Relaxed structures: amorphous Ta62Cu23Ir8Pt7

A learned potential made each cell by melting and quenching, and DFT then relaxed it at 0 K.

A cell of the glass, with its volume free (Cu23Ir8Pt7Ta61), relaxed in r2SCAN:
99
Lattice="11.7534 0 0 0 11.7534 0 0 0 11.7534" pbc="T T T"
Ta 4.437 10.615 0.072
Cu 10.418 1.857 0.159
Cu 8.126 7.805 0.322
Ta 0.549 7.938 0.284
Cu 0.062 11.601 0.43
Cu 5.83 1.148 0.478
Ta 1.114 2.895 0.456
Cu 6.166 6.143 0.902
Cu 1.949 9.959 0.856
Cu 9.326 11.594 0.988
Ta 3.526 4.265 1.534
Ta 3.395 7.283 1.533
Ta 8.187 2.034 1.709
Ta 8.278 4.902 1.745
Ta 10.245 7.181 1.949
Ta 5.831 8.928 1.89
Ta 3.816 1.35 2.109
Ta 10.675 3.767 2.071
Ta 0.903 5.646 2.052
Cu 8.509 9.572 2.068
Ir 5.953 3.367 2.176
Cu 11.032 9.937 2.153
Cu 6.702 11.387 2.215
Cu 10.912 1.093 2.47
Cu 3.515 9.964 2.601
Ta 1.534 11.651 2.938
Ta 7.689 7.223 2.972
Ta 1.605 2.772 3.207
Ta 1.286 8.437 3.18
Ta 5.336 5.785 3.256
Ta 8.83 11.567 3.885
Ir 6.598 1.471 4.029
Pt 9.236 2.811 3.994
Ta 2.68 5.624 4.018
Cu 6.921 9.589 4.238
Ta 4.296 3.143 4.283
Ta 4.287 8.106 4.253
Ta 4.724 11.515 4.305
Cu 11.689 6.723 4.443
Ta 9.62 8.635 4.513
Ta 9.368 5.642 4.559
Ta 7.001 4.105 4.733
Pt 11.673 4.081 4.672
Pt 11.568 10.522 4.66
Ta 11.053 1.25 5.155
Ta 2.466 1.226 5.39
Ta 2.44 10.056 5.358
Ta 6.904 7.112 5.525
Ta 4.776 5.4 6.043
Ta 8.187 1.611 6.198
Pt 2.375 7.143 6.233
Pt 2.403 4.065 6.271
Ta 6.53 11.262 6.37
Ta 0.174 8.632 6.484
Ir 4.938 9.132 6.526
Ta 9.549 10.594 6.605
Ta 5.579 2.288 6.785
Ta 0.248 5.567 6.819
Ta 9.882 3.752 6.87
Ta 9.642 7.166 7.133
Ir 7.583 9.002 7.09
Cu 4.012 11.555 7.091
Ta 0.451 2.438 7.208
Ta 7.544 5.122 7.297
Ta 1.028 11.441 7.46
Cu 10.139 1.059 7.714
Ta 3.122 2.142 8.045
Ta 2.779 9.186 8.024
Ta 5.582 7.17 8.422
Ta 3.115 5.607 8.523
Ir 7.776 0.079 8.673
Pt 5.448 4.116 8.767
Pt 10.822 9.319 8.812
Ta 8.012 2.821 8.864
Cu 10.06 5.291 8.967
Ta 5.47 10.082 9.078
Ta 0.618 7.041 9.226
Ta 0.935 4.036 9.289
Cu 3.204 11.568 9.442
Ta 8.232 8.845 9.48
Ta 5.549 1.15 9.607
Ir 10.583 2.645 9.565
Cu 1.061 1.244 9.788
Ta 10.055 11.654 9.972
Ta 7.636 5.862 10.143
Ta 1.041 10.241 10.132
Cu 10.05 7.361 10.476
Ta 3.008 8.205 10.478
Ta 3.448 2.963 10.588
Ir 4.595 5.741 10.765
Cu 8.014 1.304 10.989
Ta 5.782 8.121 11.029
Ir 8.805 3.818 11.204
Ta 2.06 5.566 11.221
Ta 6.199 3.573 11.37
Ta 7.236 10.61 11.419
Ta 11.027 5.241 11.456
Cu 10.014 9.516 11.616
Cu 2.393 0.541 11.741

A cell of the glass, with its volume free (Cu23Ir8Pt7Ta63), relaxed in r2SCAN:
101
Lattice="11.8626 0 0 0 11.8626 0 0 0 11.8626" pbc="T T T"
Ta 9.146 4.071 0.09
Cu 1.913 10.821 0.213
Ta 10.788 6.553 0.34
Ta 5.873 3.114 0.365
Pt 3.656 1.072 0.511
Ta 4.273 5.695 0.501
Ta 6.25 0.152 0.763
Ta 9.907 9.264 0.827
Cu 1.245 1.686 1.067
Ta 3.774 9.137 1.154
Ta 8.962 0.056 1.273
Ta 0.096 4.152 1.315
Ta 7.204 5.532 1.455
Ta 7.098 9.315 1.728
Ta 2.832 3.693 1.933
Cu 10.443 2.316 2.026
Ta 2.03 6.741 1.974
Ta 11.624 11.738 2.022
Ir 5.223 7.239 2.225
Ta 7.835 2.559 2.285
Ta 0.906 9.254 2.36
Cu 9.731 4.771 2.524
Ta 2.555 11.598 2.621
Ir 11.431 7.003 2.736
Ta 4.858 1.587 2.794
Ta 8.793 7.252 2.896
Pt 5.508 4.255 3.07
Pt 5.099 10.671 3.122
Ta 9.792 10.026 3.283
Ta 7.312 11.851 3.679
Ta 0.928 1.804 3.879
Ta 3.305 8.974 3.933
Ta 0.928 4.776 3.989
Ta 9.913 0.836 4.068
Ta 3.612 5.816 4.05
Ir 7.456 9.218 4.393
Ta 8.048 4.646 4.518
Ta 6.353 6.837 4.506
Ir 6.484 2.278 4.638
Ir 10.454 3.327 4.603
Ta 3.389 2.99 4.806
Cu 10.543 5.916 4.82
Ta 0.579 10.848 4.757
Ta 1.395 7.49 4.986
Pt 10.732 8.467 5.135
Ta 3.49 0.183 5.272
Cu 8.668 7.05 5.667
Ta 5.365 9.986 5.888
Ta 9.113 10.633 5.896
Ir 0.881 3.019 6.218
Ta 5.325 4.445 6.189
Ta 4.354 7.261 6.323
Cu 6.798 0.25 6.365
Ta 8.141 2.692 6.538
Ta 10.712 1.266 6.628
Ta 2.389 5.144 6.564
Ta 2.643 9.714 6.567
Cu 5.223 1.883 6.784
Cu 6.949 8.263 6.77
Cu 11.832 6.6 6.895
Ta 10.344 4.5 7.023
Ta 1.417 0.357 7.268
Ta 11.706 9.49 7.374
Ta 7.538 5.408 7.453
Cu 9.774 7.548 7.679
Ta 3.243 2.79 8.048
Ir 2.198 7.548 7.952
Ta 4.103 11.689 8.101
Cu 8.451 0.647 8.165
Cu 6.566 10.514 8.227
Pt 9.021 10.067 8.371
Ta 4.671 8.784 8.633
Ta 0.293 2.763 8.739
Ta 4.611 5.72 8.841
Ta 6.32 3.187 8.905
Ta 11.151 0.052 9.055
Ta 9.239 2.972 9.143
Ta 7.465 7.835 9.121
Pt 2.042 5.014 9.218
Ta 1.761 10.027 9.367
Ta 0.271 6.927 9.516
Ta 9.431 5.88 9.662
Cu 6.729 0.457 9.872
Ta 1.968 0.839 10.134
Cu 4.643 1.446 10.067
Ta 10.336 8.818 10.094
Ir 6.994 5.227 10.373
Cu 11.414 4.477 10.502
Cu 9.109 11.624 10.541
Pt 3.963 3.751 10.653
Ta 2.914 7.73 10.722
Ta 4.288 10.618 10.68
Ta 7.207 9.913 10.916
Cu 1.573 3.214 11.119
Ta 5.667 7.613 11.139
Cu 8.04 1.822 11.329
Ta 10.962 1.852 11.305
Cu 11.514 10.977 11.359
Cu 1.55 5.613 11.619
Cu 8.306 7.367 11.691
Cu 0.689 8.644 11.656

A cell of the glass, with its volume free (Cu23Ir8Pt7Ta61), relaxed in r2SCAN:
99
Lattice="11.7594 0 0 0 11.7594 0 0 0 11.7594" pbc="T T T"
Ta 3.057 8.03 0.091
Ta 10.274 8.126 0.089
Ta 0.387 3.811 0.15
Cu 4.708 10.147 0.218
Ta 6.766 4.744 0.28
Cu 7.826 2.246 0.433
Cu 9.473 3.964 0.608
Ta 0.99 0.915 0.976
Cu 1.898 5.645 1.342
Cu 11.076 5.877 1.336
Ta 6.744 11.737 1.308
Ta 5.595 7.372 1.38
Pt 4.268 4.914 1.592
Ta 8.121 9.133 1.575
Cu 9.271 0.338 1.722
Pt 0.749 7.959 1.719
Ta 2.328 10.131 1.937
Ta 5.675 2.665 2.039
Ta 8.509 6.183 1.991
Ta 11.075 10.349 2.091
Ta 3.734 0.692 2.197
Ta 10.781 2.347 2.258
Ta 1.954 3.145 2.7
Cu 8.116 3.724 2.656
Ta 5.49 9.894 2.844
Ta 3.301 7.684 2.998
Cu 7.872 1.496 3.156
Ta 6.163 5.307 3.4
Ta 10.097 7.951 3.439
Pt 10.453 4.696 3.505
Ta 1.045 0.154 3.748
Ta 0.807 6.122 3.821
Cu 3.241 5.363 3.867
Ta 8.275 10.6 3.876
Ta 7.27 7.894 3.982
Cu 10.15 0.732 4.075
Ir 4.256 3.111 4.087
Ta 1.058 8.92 4.404
Ta 5.686 0.746 4.457
Ta 3.507 10.368 4.585
Ta 0.119 2.703 4.766
Cu 10.679 10.245 4.772
Cu 4.889 7.972 4.935
Ir 6.88 3.218 4.999
Ta 8.633 5.708 5.069
Ta 2.855 1.433 5.312
Cu 8.192 1.085 5.458
Cu 4.94 5.337 5.567
Ta 6.399 9.991 5.719
Ta 2.193 4.378 6.003
Cu 11.33 7.39 6.06
Cu 11.253 0.458 6.212
Ir 11.364 4.792 6.211
Ta 2.864 6.961 6.232
Ta 8.966 8.52 6.314
Ta 9.413 3.11 6.562
Cu 9.019 11.104 6.667
Ta 4.554 2.936 6.834
Ta 1.974 11.019 6.753
Ta 6.568 7.202 6.913
Ir 4.697 11.688 6.906
Cu 11.221 9.877 7.009
Ta 6.914 4.383 7.21
Ta 1.019 2.239 7.387
Cu 1.436 8.608 7.419
Ta 4.296 9.075 7.386
Ta 6.86 1.468 7.628
Ta 9.357 5.923 7.745
Ir 4.472 5.623 8.007
Cu 0.815 6.143 7.976
Pt 7.057 10.202 8.197
Ta 10.165 1.305 8.508
Ta 3.453 1.161 8.822
Ta 11.288 4.046 9.028
Ta 2.558 4.138 9.033
Ta 11.165 8.141 9.037
Ta 0.607 11.336 8.993
Cu 2.723 7.145 9.083
Ta 8.295 8.109 9.209
Ta 9.653 10.476 9.181
Ta 8.483 3.298 9.444
Pt 6.863 5.714 9.464
Ta 2.731 9.648 9.539
Ta 5.461 3.203 9.618
Cu 5.104 11.01 9.592
Ta 5.35 8.137 9.929
Pt 1.056 1.965 10.1
Ta 7.614 0.601 10.196
Ta 9.618 5.742 10.577
Ta 4.1 5.643 10.814
Ta 0.738 6.437 10.813
Ir 7.136 9.945 11.025
Pt 2.861 0 11.201
Ta 10.316 1.523 11.205
Ta 0.569 9.887 11.295
Ir 5.229 1.301 11.435
Ir 7.594 7.238 11.537
Ta 3.171 2.929 11.701
Cu 9.572 10.742 11.658

A cell of the glass, with its volume free (Cu23Ir8Pt7Ta63), relaxed in r2SCAN:
101
Lattice="11.848 0 0 0 11.848 0 0 0 11.848" pbc="T T T"
Cu 10.362 11.006 0.113
Ta 10.382 3.802 0.314
Ta 5.153 9.569 0.446
Ta 7.301 11.761 0.579
Cu 5.88 4.649 0.718
Ta 0.485 6.542 0.983
Ta 1.767 11.014 1.09
Ta 3.091 5.432 1.154
Ir 8.403 9.473 1.166
Ta 11.631 1.373 1.298
Ta 9.662 6.759 1.284
Cu 8.958 1.647 1.459
Ta 4.616 0.317 1.588
Ta 6.982 7.081 1.601
Cu 4.059 3.042 1.732
Pt 1.082 3.768 1.84
Cu 8.15 4.46 1.771
Cu 6.517 2.579 2.036
Ta 11.139 9.288 1.972
Pt 4.475 7.394 2.152
Ta 1.965 8.534 2.248
Ir 2.167 1.402 2.471
Ta 10.855 4.677 2.997
Ta 6.324 9.928 2.965
Ta 9.404 11.343 2.997
Cu 9.194 2.788 3.429
Pt 3.211 10.909 3.449
Ta 5.222 4.797 3.455
Cu 11.223 7.129 3.498
Ta 7.048 0.648 3.634
Ta 8.817 8.451 3.607
Ta 0.462 11.33 3.653
Ta 1.985 6.215 3.751
Ta 8.347 5.726 4.018
Ta 4.663 1.791 4.15
Ta 2.612 3.607 4.094
Ta 11.657 2.218 4.235
Ta 6.249 7.421 4.398
Ta 3.749 8.543 4.447
Pt 0.894 8.798 4.719
Ta 7.114 3.232 4.773
Cu 2.165 0.984 4.952
Ir 0.186 5.004 5.275
Ta 9.21 0.97 5.427
Ta 10.348 10.038 5.401
Pt 5.116 10.883 5.371
Cu 4.194 6.121 5.533
Ta 7.641 10.226 5.557
Ta 9.677 4.083 6.117
Ta 10.799 7.157 6.085
Ir 8.246 7.549 6.192
Pt 0.127 0.163 6.349
Ta 2.577 10.407 6.303
Ta 4.664 3.502 6.418
Cu 2.418 4.879 6.505
Ta 6.36 0.92 6.633
Ta 1.08 2.706 6.616
Ta 6.67 5.45 6.594
Cu 3.663 1.074 6.694
Ta 2.055 7.386 6.749
Ta 4.945 8.458 6.943
Cu 0.316 9.555 7.128
Pt 7.578 3.018 7.43
Ta 10.414 1.843 7.727
Cu 8.622 11.714 7.786
Ta 11.842 4.984 8.022
Ta 9.132 9.088 8.025
Cu 4.419 10.967 8.098
Ta 4.295 6 8.226
Cu 9.287 6.306 8.306
Cu 6.744 10.139 8.253
Ta 1.834 0.382 8.571
Ta 2.593 3.546 8.734
Cu 6.787 7.055 8.738
Ta 11.692 7.798 8.786
Ta 2.515 9.094 8.834
Ta 4.567 1.639 9.002
Ta 11.046 10.929 9.007
Ta 9.283 3.843 9.306
Cu 7.29 1.357 9.438
Ta 6.203 4.139 9.485
Cu 4.975 8.881 9.582
Ta 0.094 2.523 9.78
Ta 2.144 6.479 9.981
Cu 8.517 10.861 10.07
Cu 5.954 11.288 10.246
Ta 10.925 5.859 10.507
Ta 9.657 1.274 10.722
Ta 3.388 11.109 10.657
Ir 3.955 4.212 10.838
Ta 7.304 8.627 10.807
Ta 9.926 8.578 10.826
Cu 0.56 0.168 10.911
Ta 5.166 6.682 11.036
Ir 1.193 4.377 11.083
Ta 8.014 5.745 11.07
Ta 0.688 9.257 11.083
Ir 7.859 3.042 11.425
Ta 5.459 2.081 11.491
Ta 2.559 1.841 11.556
Ir 3 8.221 11.709

A cell of the glass, with its volume free (Cu23Ir8Pt7Ta61), relaxed in r2SCAN:
99
Lattice="11.7682 0 0 0 11.7682 0 0 0 11.7682" pbc="T T T"
Ta 4.367 0.275 0.194
Ta 10.682 9.881 0.351
Cu 0.667 2.83 0.532
Cu 11.023 4.745 0.491
Ta 0.267 7.177 0.864
Ir 2.895 9.742 0.884
Pt 8.182 9.266 1.014
Pt 4.604 4.928 1.231
Ta 3.016 2.599 1.266
Ta 7.046 6.789 1.337
Ta 1.377 0.327 1.477
Ir 5.598 2.298 1.547
Ta 3.048 7.178 1.497
Ta 5.275 9.479 1.469
Ir 10.163 0.574 1.608
Ta 8.368 2.396 1.692
Cu 8.963 5.014 1.809
Ta 7.064 11.58 2.002
Ta 1.707 4.829 2.441
Ta 0.821 9.467 2.471
Ta 9.922 7.794 2.658
Ta 11.172 2.81 2.827
Cu 6.655 4.322 2.801
Ta 3.907 0.353 2.884
Cu 10.947 5.382 3.086
Cu 7.004 8.87 3.324
Ta 5.363 6.575 3.442
Ir 9.443 10.21 3.414
Ta 4.16 3.573 3.67
Ta 0.957 7.166 3.832
Ta 3.767 8.715 3.816
Ta 11.521 0.072 3.869
Pt 7.992 6.37 3.916
Ta 8.918 1.055 3.993
Ta 6.335 1.782 4.048
Ta 1.693 2.087 4.086
Ta 8.747 3.834 4.326
Cu 3.122 6.054 4.499
Cu 5.186 10.751 4.562
Ta 2.244 10.632 4.822
Cu 7.426 10.886 4.968
Ta 0.962 4.629 5.235
Ta 11.532 9.216 5.205
Ta 8.684 8.534 5.444
Ta 10.434 6.318 5.541
Cu 6.085 8.452 5.54
Ta 3.825 1.339 5.568
Ta 10.832 2.442 5.644
Ta 6.169 4.215 5.672
Cu 2.416 8.059 5.927
Ir 3.492 4.089 6.19
Cu 4.708 6.594 6.162
Ta 9.628 11.441 6.36
Ta 0.538 0.164 6.495
Ta 7.812 1.896 6.473
Cu 5.852 0.256 6.733
Pt 7.49 6.299 6.674
Cu 8.998 4.203 6.991
Ta 4.333 9.745 6.954
Ta 1.555 2.552 7.391
Ir 10.344 8.913 7.451
Ta 0.64 7.014 7.583
Ta 7.446 10.081 7.615
Ir 3.11 0.051 7.846
Ta 11.425 4.56 7.751
Ta 4.621 2.542 7.915
Ta 1.547 9.571 7.969
Cu 5.203 5.171 8.186
Ta 10.293 1.916 8.314
Pt 3.432 7.423 8.257
Ta 6.106 7.824 8.29
Ta 9.508 6.692 8.435
Ta 2.55 4.816 8.73
Cu 0.826 0.493 8.924
Ta 7.267 3.326 8.898
Ta 8.019 0.537 8.994
Ta 10.556 10.823 9.159
Ta 5.182 0.288 9.31
Pt 7.349 5.87 9.691
Cu 0.342 3.334 9.935
Cu 9.645 4.411 9.855
Ir 11.343 8.375 9.998
Ta 8.51 9.09 9.988
Cu 11.737 5.834 10.057
Ta 4.114 9.547 10.069
Ta 2.544 1.777 10.239
Ta 2.022 7.577 10.429
Ta 4.754 3.227 10.592
Ta 4.586 6.232 10.617
Ta 1.396 10.534 10.732
Cu 9.01 2.321 10.81
Pt 6.257 8.212 11.015
Ta 11.288 0.95 11.097
Cu 6.557 10.731 11.127
Cu 6.786 1.462 11.21
Ta 2.121 4.893 11.445
Cu 8.775 11.569 11.385
Ta 9.405 6.85 11.48
Ta 7.092 4.215 11.764

A cell of the glass, with its volume free (Cu23Ir8Pt7Ta63), relaxed in r2SCAN:
101
Lattice="11.8455 0 0 0 11.8455 0 0 0 11.8455" pbc="T T T"
Cu 5.995 5.419 0.083
Ta 0.85 7.541 0.126
Ta 6.664 3.005 0.549
Ta 3.479 5.913 0.536
Ta 11.724 2.801 0.555
Pt 9.242 10.814 0.668
Ta 0.241 11.699 0.811
Ta 10.005 7.074 1.025
Ta 5.659 7.809 1.017
Cu 5.118 0.635 1.145
Ta 3.343 2.992 1.105
Ir 9.608 4.433 1.177
Cu 1.667 9.703 1.228
Ta 9.482 1.713 1.543
Cu 6.677 10.399 1.592
Cu 11.11 9.397 1.713
Cu 7.657 6.059 1.771
Ta 4.156 10.112 1.846
Ta 0.486 5.297 1.874
Pt 2.341 0.886 2.15
Ta 8.323 8.642 2.441
Ta 2.892 7.621 2.524
Ta 7.319 0.81 2.668
Ta 5.338 5.279 2.714
Cu 5.362 2.529 2.807
Cu 0.231 7.655 2.854
Cu 11.64 1.014 3
Ta 7.849 3.687 3.126
Pt 2.755 4.873 3.18
Ta 9.75 11.043 3.196
Ir 10.778 3.478 3.5
Ir 9.757 5.991 3.498
Cu 2.303 10.354 3.507
Ir 5.609 8.4 3.598
Ta 4.947 0.041 3.869
Ta 1.395 2.828 3.899
Cu 0.163 10.29 4.311
Ta 10.072 8.52 4.486
Ta 7.388 10.268 4.628
Ta 9.337 1.495 4.66
Ta 7.581 6.916 4.68
Cu 2.561 0.505 4.75
Ta 0.367 5.946 4.844
Cu 1.626 8.325 4.783
Ta 4.004 6.438 4.868
Ta 4.097 2.939 5.006
Ta 6.7 1.889 5.347
Pt 6.235 4.777 5.347
Ta 3.915 9.507 5.304
Ir 0.109 0.896 5.531
Ta 8.941 4.133 5.598
Ir 2.249 4.598 5.972
Ta 10.217 10.975 6.116
Ir 10.009 6.329 6.32
Ta 11.639 3.326 6.442
Ta 4.536 0.132 6.642
Ta 11.666 8.376 6.684
Ta 5.605 7.661 6.817
Ta 1.802 10.574 6.823
Pt 7.782 0.024 6.902
Ta 2.346 1.891 6.904
Ta 8.634 8.855 6.907
Ta 2.624 7.367 7.049
Cu 6.123 10.029 6.951
Cu 7.093 3.576 7.369
Ta 4.625 5.023 7.472
Ta 9.61 1.844 7.675
Ta 7.541 6.263 7.798
Cu 4.777 2.434 8.031
Ta 0.397 5.736 8.022
Ta 0.416 0.603 8.309
Ta 9.502 4.637 8.43
Ta 3.902 9.353 8.53
Ir 10.902 10.171 8.527
Pt 2.315 3.873 8.569
Cu 9.958 7.375 8.764
Cu 5.954 11.416 8.882
Cu 3.208 0.103 8.964
Ta 7.275 1.761 9.109
Ta 0.91 8.16 9.208
Ta 7.144 8.81 9.154
Cu 8.59 11.041 9.282
Ta 11.575 3.158 9.41
Cu 2.8 6.401 9.604
Pt 6.688 4.351 9.707
Ta 5.318 7.003 9.839
Ta 1.283 10.564 10.278
Ta 4.212 4.096 10.401
Ta 10.558 0.647 10.524
Ta 4.847 1.46 10.546
Ta 1.809 1.658 10.688
Ta 9.087 3.105 10.834
Ta 10.877 5.631 10.78
Ta 8.173 6.312 10.794
Ta 10.429 9.112 10.836
Ta 1.496 4.636 11.096
Ta 5.35 10.225 11.055
Ta 3.311 8.547 11.337
Ta 7.418 0.414 11.456
Cu 7.827 8.849 11.635
Cu 3.147 11.502 11.742
